Relaxed surfaces of Sr3Ta2O8 (I41/a)

Miller indices refer to the conventional cell with roughly a = 12.1 Å, c = 10.5 Å. A slab's termination, or an adsorbate's site, needn't be the most stable one. Unless it was free, the lattice is the bulk crystal's, which may come from another functional.

A (101) slab (64 O, 24 Sr and 16 Ta atoms), relaxed in r2SCAN:
104
Lattice="9.9957 0 0 -2.5857 9.6555 0 0 0 30.5026" pbc="T T F"
O 6.123 4.553 6.896
O 6.172 7.771 7.001
Sr 8.476 3.554 7.516
Ta 6.339 6.128 7.784
O 0.559 2.373 7.895
Sr -2.491 9.592 8.01
O 8.167 5.907 8.086
O -0.429 8.34 8.206
O 0.499 4.964 8.676
O 3.271 2.379 8.909
Ta -0.222 6.725 9.132
Ta 1.684 3.319 9.182
Sr 3.988 0.153 9.388
O 3.961 9.244 9.4
O 7.558 2.367 9.493
O 5.562 6.021 9.515
O 1.209 7.453 10.124
O 2.726 4.656 10.163
Sr 5.013 3.675 10.284
O 6.817 9.604 10.332
Sr 3.447 6.984 10.394
Ta 7.302 0.805 10.597
O 0.846 2.689 10.737
O -1.271 6.545 10.651
Sr 8.631 3.977 11.161
O 2.338 0.411 11.265
O 5.653 1.462 11.259
Sr 6.537 7.229 11.499
Ta 0.563 0.781 11.813
O 8.621 1.634 11.992
O 4.506 8.747 12.094
O 6.66 4.651 12.321
Sr 0.203 7.607 12.446
Sr 1.842 4.317 12.576
O 4.171 4.023 12.834
O 2.619 6.652 12.787
O -2.135 8.81 12.762
Sr 3.897 1.638 13.066
O -0.415 5.021 13.091
O 1.12 1.876 13.386
O 2.025 9.116 13.539
Ta 3.579 8.022 13.669
O 5.171 6.548 13.82
Ta 5.609 4.621 13.898
Sr 7.78 1.693 14.162
O 5.729 2.712 14.592
Sr 7.136 7.88 14.843
O -0.331 6.982 14.88
O 4.902 9.169 14.89
Ta -0.594 5.099 14.972
O 7.429 5.174 14.983
O 1.278 4.289 15.053
O -0.758 2.982 15.45
O 3.087 2.098 15.52
Ta 1.115 2.173 15.53
O 0.852 0.289 15.622
O 3.029 7.758 15.613
Sr 0.795 9.047 15.66
O 4.788 4.56 15.911
Sr 2.737 5.578 16.34
Ta 4.908 2.65 16.605
O 5.345 0.723 16.682
Ta 4.351 8.905 16.833
O 5.906 7.81 16.964
O -0.599 5.395 17.117
O 0.936 2.25 17.411
Sr 6.62 5.634 17.437
O 7.898 0.62 17.715
O 6.346 3.248 17.669
O 0.071 8.117 17.74
Sr 8.674 2.955 17.927
Sr -2.268 9.32 18.056
O 3.857 2.621 18.182
O 3.425 8.18 18.408
O 1.896 5.638 18.51
Ta -0.042 6.491 18.69
Sr 3.979 0.042 19.004
O 4.864 5.809 19.244
O -1.817 6.861 19.237
Sr 1.886 3.294 19.341
O -0.325 4.583 19.765
O 1.792 0.726 19.852
Ta 3.215 6.466 19.906
Sr 7.07 0.288 20.108
Sr 5.503 3.596 20.219
O 1.114 7.323 20.171
O 7.791 2.615 20.34
O 6.721 9.474 20.379
O 4.955 1.25 20.988
O 2.959 4.904 21.01
Sr 6.529 7.118 21.115
O 3.97 7.683 21.102
Ta 8.832 3.952 21.32
Ta 0.743 0.547 21.371
O 7.246 4.892 21.594
O 0.022 2.308 21.826
O -1.636 8.586 22.297
O 2.35 1.365 22.417
Sr 0.426 7.335 22.493
O -0.038 4.898 22.607
Ta 4.178 1.143 22.718
Sr 2.04 3.718 22.986
O 1.758 9.156 23.501
O 4.393 2.719 23.607

A (100) slab (64 O, 24 Sr and 16 Ta atoms), relaxed in r2SCAN:
104
Lattice="10.1678 0 0 0 12.1711 0 0 0 26.5533" pbc="T T F"
O 6.155 3.693 6.846
O 6.555 9.778 6.846
O 8.078 0.183 7.869
O 4.631 6.268 7.869
Sr 0.525 4.512 8.003
Ta 4.97 4.458 7.984
Ta 7.74 10.543 7.984
Sr 2.017 10.597 8.003
O 3.278 3.582 8.125
O 9.432 9.668 8.125
O 0.812 2.139 8.243
O 1.73 8.224 8.243
Sr 7.551 2.458 8.538
Sr 5.159 8.544 8.538
O 3.006 0.507 8.72
O 9.704 6.593 8.72
Ta 2.399 2.169 9.314
Ta 0.143 8.255 9.314
O 5.964 4.274 9.539
O 6.746 10.36 9.539
O 9.129 3.762 9.79
O 3.581 9.848 9.79
Sr 9.793 0.327 9.999
Sr 2.916 6.413 9.999
O 1.59 4.323 10.117
O 0.952 10.409 10.117
Sr 7.779 5.994 10.291
Sr 4.931 12.08 10.291
O 3.909 2.145 10.62
O 8.801 8.231 10.62
O 7.405 1.381 10.741
O 5.305 7.467 10.741
O 1.198 1.88 10.871
O 1.344 7.966 10.871
Ta 0.134 3.745 11.32
Ta 2.408 9.83 11.32
Sr 5.243 3.678 11.819
Sr 7.467 9.764 11.819
O 9.493 5.315 11.964
O 3.217 11.4 11.964
O 3.617 5.609 12.156
O 9.093 11.695 12.156
O 9.167 2.56 12.473
O 6.366 5.753 12.468
O 3.543 8.645 12.473
O 6.344 11.839 12.468
Ta 7.704 0.983 12.583
Ta 5.006 7.068 12.583
Sr 2.808 1.544 12.726
Sr 9.902 7.63 12.726
O 1.481 3.796 13.018
O 1.061 9.881 13.018
O 6.565 2.29 13.535
O 6.144 8.375 13.535
Sr 7.892 4.541 13.827
Sr 4.818 10.627 13.827
Ta 2.62 5.103 13.97
Ta 10.09 11.188 13.97
O 1.282 0.333 14.085
O 4.083 3.526 14.081
O 1.26 6.418 14.085
O 8.627 9.612 14.081
O 8.701 0.476 14.397
O 4.009 6.562 14.397
O 4.409 0.771 14.59
O 8.3 6.856 14.59
Sr 0.159 2.407 14.734
Sr 2.383 8.493 14.734
Ta 5.218 2.341 15.234
Ta 7.492 8.426 15.234
O 6.282 4.206 15.682
O 6.428 10.291 15.682
O 2.321 4.704 15.812
O 0.221 10.79 15.812
O 8.993 3.941 15.934
O 3.717 10.026 15.934
Sr 2.695 0.092 16.262
Sr 10.015 6.177 16.262
O 6.673 1.763 16.436
O 6.036 7.848 16.436
Sr 4.709 5.759 16.554
Sr 8 11.844 16.554
O 4.045 2.323 16.763
O 8.665 8.409 16.763
O 0.88 1.811 17.015
O 1.662 7.897 17.015
Ta 7.483 3.916 17.239
Ta 5.226 10.002 17.239
O 8.09 5.578 17.834
O 4.62 11.664 17.834
Sr 2.467 3.627 18.015
Sr 0.075 9.713 18.015
O 5.896 3.947 18.31
O 6.814 10.033 18.31
O 8.362 2.503 18.428
O 4.348 8.589 18.428
Sr 5.609 1.574 18.55
Ta 10.054 1.628 18.569
Ta 2.656 7.714 18.569
Sr 7.101 7.659 18.55
O 2.994 5.903 18.684
O 9.715 11.988 18.684
O 1.071 2.393 19.707
O 1.471 8.479 19.707

A (112) slab (96 O, 36 Sr and 24 Ta atoms), relaxed in r2SCAN:
156
Lattice="9.9957 0 0 0 17.2126 0 0 0 28.5317" pbc="T T F"
O 8.454 1.654 7.278
Sr 9.532 3.872 7.389
O 8.038 6.068 7.418
O 1.876 2.834 7.912
O 2.533 14.313 7.9
Sr 0.798 12.642 8.193
Sr 8.733 8.777 8.304
Sr 3.15 4.996 8.423
O 0.903 8.072 8.746
O 8.536 16.021 8.701
Ta 8.775 0.653 8.757
O 0.728 5.271 8.895
O 5.526 5.938 8.924
O 0.615 0.677 9.057
Ta 7.39 5.721 9.106
O 7.903 3.934 9.211
Ta 3.769 13.776 9.185
O 5.345 12.568 9.313
O 4.949 15.41 9.292
Ta 2.234 1.949 9.523
O 9.679 10.882 9.477
O 2.626 12.283 9.571
Sr 7.166 14.264 9.641
O 7.007 9.648 9.746
O 4.337 9.903 9.759
O 3.681 3.147 9.905
O 8.592 7.017 9.906
Sr 1.991 9.855 9.916
Sr 1.012 15.605 9.856
Ta 0.806 6.69 10.145
O 9.743 13.454 10.13
O 2.98 0.24 10.167
O 8.063 1.388 10.326
O 2.697 6.484 10.29
Sr 5.948 2.909 10.524
Ta 5.745 10.82 10.516
Sr 4.787 7.63 10.605
O 3.124 14.633 10.786
O 1.24 2.562 10.948
O 7.442 12.075 11.042
Ta 9.378 11.822 11.148
Ta 4.511 16.311 11.103
O 6.944 5.357 11.31
O 5.385 0.722 11.405
Sr 9.086 3.582 11.452
O 0.682 8.379 11.456
O 6.121 15.374 11.62
O 0.427 5.547 11.718
Sr 8.017 8.408 11.8
O 1.16 11.197 11.753
Sr 2.772 4.446 12.088
O 5.793 9.506 12.079
O 4.883 11.788 12.143
O 0.041 15.794 12.115
Sr 2.765 12.744 12.205
Sr 7.751 17.199 12.31
O 4.59 6.276 12.528
Sr 1.381 0.615 12.639
O 9.09 10.321 12.6
O 5.216 3.688 12.792
O 3.565 16.371 12.818
O 9.316 13.154 12.877
O 2.987 9.575 13.001
Sr 6.627 13.511 12.988
Ta 6.127 5.337 13.082
Ta 1.034 9.512 13.089
O 9.336 1.666 13.489
O 7.439 6.974 13.578
Sr 4.509 1.534 13.748
O 7.828 4.074 13.742
Ta 4.885 10.414 13.727
Ta 9.936 14.798 13.736
O 2.326 2.458 13.792
O 1.876 13.931 14.004
Sr 9.766 5.734 14.119
O 0.907 7.903 14.104
O 8.247 15.543 14.133
O 6.823 1.385 14.151
O 2.2 5.006 14.427
Sr 3.336 7.176 14.413
O 6.279 11.525 14.381
O 4.855 14.58 14.398
O 1.231 16.191 14.528
O 0.781 10.451 14.74
Ta 8.217 2.496 14.804
O 5.274 8.835 14.79
Sr 8.594 11.375 14.783
Ta 3.166 15.324 14.796
O 5.664 5.935 14.953
O 3.767 11.244 15.043
Ta 2.072 3.398 15.442
Ta 6.976 7.572 15.449
O 0.12 3.335 15.53
Sr 6.475 16.611 15.543
O 7.886 9.221 15.74
O 9.538 13.751 15.713
O 3.786 16.968 15.654
O 4.013 2.588 15.932
Sr 1.725 12.294 15.892
O 8.513 6.633 16.004
Sr 5.352 12.923 16.221
Sr 0.341 0.165 16.326
O 8.22 1.121 16.389
Sr 0.334 8.463 16.444
O 3.066 14.328 16.417
O 7.309 3.404 16.452
Sr 5.085 4.502 16.732
O 1.947 1.712 16.778
O 2.68 7.363 16.814
O 6.981 14.748 16.912
O 2.424 4.53 17.076
Sr 4.017 9.327 17.08
O 7.718 12.187 17.127
O 6.159 7.553 17.222
Ta 3.724 1.088 17.384
Ta 8.591 13.811 17.429
O 5.661 0.835 17.49
O 1.867 10.348 17.584
O 9.979 15.489 17.746
Sr 8.315 5.28 17.927
Ta 7.357 2.089 18.016
Sr 7.155 10 18.008
O 0.41 6.426 18.242
O 5.04 11.522 18.206
Ta 2.3 6.22 18.386
O 0.127 12.67 18.365
O 3.359 16.668 18.402
Sr 1.116 3.054 18.615
O 4.511 5.892 18.626
O 9.422 9.762 18.627
Sr 2.094 14.517 18.675
O 8.765 3.006 18.773
O 6.095 3.262 18.786
Sr 5.937 15.858 18.891
O 0.481 0.627 18.96
Ta 0.872 10.961 19.009
O 3.423 2.028 19.055
O 7.758 0.341 19.218
O 8.153 14.712 19.239
O 5.199 8.975 19.321
Ta 9.333 16.346 19.346
Ta 5.712 7.188 19.426
O 2.491 12.232 19.475
O 7.577 6.971 19.608
O 2.378 7.638 19.636
O 2.203 4.838 19.786
Ta 4.328 12.256 19.775
O 4.566 14.101 19.83
Sr 9.952 7.914 20.108
Sr 4.37 4.133 20.228
Sr 2.308 0.267 20.338
O 1.231 10.075 20.62
O 0.574 15.809 20.631
O 5.064 6.841 21.114
Sr 3.571 9.037 21.143
O 4.648 11.255 21.253

A (310) slab (96 O, 36 Sr and 24 Ta atoms), relaxed in r2SCAN:
156
Lattice="10.1678 0 0 -5.0839 19.2442 0 0 0 26.5026" pbc="T T F"
O 5.132 10.054 7.485
Sr -0.114 11.979 7.62
O 5.12 5.243 7.697
O -0.722 16.577 7.718
Sr 3.903 7.466 7.89
O 4.25 13.055 7.927
O -4.4 17.737 7.945
O 1.836 1.432 8.101
O 9.172 1.447 8.079
Sr 0.557 3.906 8.15
O -0.806 9.982 8.2
O 5.489 2.062 8.345
O 1.782 6.036 8.284
Sr 4.304 15.661 8.292
Ta 0.418 0.292 8.421
Sr 0.207 7.889 8.45
O 1.118 14.037 8.383
Ta 5.021 11.508 8.545
O -1.593 13.699 8.487
O 2.35 9.298 8.622
Sr 0.383 18.704 8.583
Ta 5.131 3.815 8.828
Ta -0.285 15.2 8.822
O 8.634 4.962 8.861
O 2.934 17.824 8.99
O 6.618 11.927 9.575
O 6.134 14.889 9.788
O 3.629 3.887 9.94
Sr 7.819 1.958 9.971
O 3.947 11.065 10.009
O 0.75 16.364 9.986
Sr -2.93 17.202 10.065
O 6.44 4.086 10.158
O -1.684 7.436 10.165
Sr -1.942 9.98 10.207
Ta -2.691 13.65 10.244
O 0.697 0.154 10.26
Ta 7.801 5.715 10.319
O 4.021 7.805 10.31
Sr 2.45 13.106 10.387
Sr 2.586 1.75 10.489
Ta 2.617 9.371 10.456
O -1.485 15.206 10.466
O 3.213 15.47 10.492
O 0.542 3.584 10.564
Sr 2.268 5.846 10.628
O 6.577 0.033 10.709
Ta 2.45 17.229 10.689
O -1.144 18.786 10.651
O 1.298 8.072 10.764
O -1.057 12.353 11.035
O 1.539 10.841 11.212
O 6.195 6.326 11.504
O 8.761 5.13 11.797
O 6.45 9.205 11.754
O 3.862 17.573 11.935
O -3.361 13.517 12.012
Ta 5.156 7.904 12.14
Sr 5.356 11.408 12.082
Ta 0.054 19.199 12.106
O 4.411 1.728 12.2
Sr 4.713 4.184 12.22
O 3.814 9.388 12.213
O 8.699 2.155 12.259
Sr 4.971 15.303 12.271
Sr -0.053 15.456 12.324
O 1.165 17.44 12.338
Ta 0.027 3.543 12.384
Sr -0.237 7.431 12.388
O -0.665 9.849 12.422
O 1.118 13.441 12.448
Ta 0.021 11.629 12.506
Sr 0.218 0.026 12.614
O 3.736 13.045 12.575
O -3.226 17.202 12.555
O 1.289 2.196 12.731
O 1.088 5.092 12.915
O 3.618 6.447 12.871
O 6.537 0.682 13.588
O -1.076 18.57 13.631
O 6.337 3.577 13.771
Sr 7.408 5.747 13.889
O 5.768 7.815 13.948
O -1.194 11.972 13.927
Ta 2.521 13.389 13.996
Ta 7.599 2.23 14.119
O 1.424 11.577 14.055
O 3.207 15.169 14.081
Sr 2.779 17.587 14.114
O 9.095 3.618 14.243
O 1.377 7.578 14.165
Sr 2.595 9.562 14.179
Sr -2.429 9.714 14.231
Sr 2.913 1.589 14.283
O 3.215 4.046 14.302
O -1.272 15.629 14.289
Ta 2.488 5.818 14.397
Sr -2.814 13.61 14.42
Ta -2.614 17.113 14.362
O 5.903 11.5 14.49
O -1.321 7.444 14.568
O 9.032 0.643 14.705
O -3.908 15.812 14.748
O -3.653 18.691 14.998
O 1.003 14.177 15.291
O 3.599 12.665 15.468
O 1.243 16.946 15.739
O 1.049 5.741 15.794
Ta 0.092 7.789 15.813
O 7.084 2.189 15.939
O 3.686 6.232 15.852
Sr 0.274 19.172 15.875
Sr 5.04 4.023 16.013
O -0.671 9.548 16.01
O 4.027 9.812 16.037
Ta -0.075 15.647 16.047
Sr 0.092 11.912 16.116
Ta 9.992 0.059 16.183
O 6.929 5.619 16.242
O -1.479 17.213 16.192
O 1.186 1.687 16.344
Ta 5.233 11.367 16.259
Sr 4.484 15.038 16.296
O 4.226 17.582 16.337
Sr 5.472 7.815 16.438
Sr -0.193 3.815 16.531
O 1.792 8.654 16.517
O -1.405 13.952 16.494
O 3.996 1.886 16.563
O 6.576 10.129 16.714
O 6.092 13.091 16.928
O -0.392 7.194 17.512
O 9.16 0.811 17.642
Ta 2.495 1.959 17.675
Ta 2.827 9.818 17.681
Sr 2.159 6.314 17.92
O 0.192 15.719 17.881
O 4.135 11.318 18.015
Ta -2.479 13.51 17.957
Ta 7.208 5.481 18.082
O 1.424 10.981 18.119
Sr 2.335 17.129 18.053
O 2.136 3.712 18.158
Sr -1.762 9.356 18.21
O 0.76 18.981 18.219
O 3.348 15.036 18.302
Sr 7.069 1.867 18.353
O 5.789 4.341 18.402
O 8.622 4.326 18.423
O 6.942 7.281 18.557
O -1.709 11.963 18.575
Sr -1.361 17.551 18.612
O 2.506 0.53 18.806
O 3.264 8.44 18.785
Sr 2.656 13.039 18.883
O -2.59 14.964 19.018
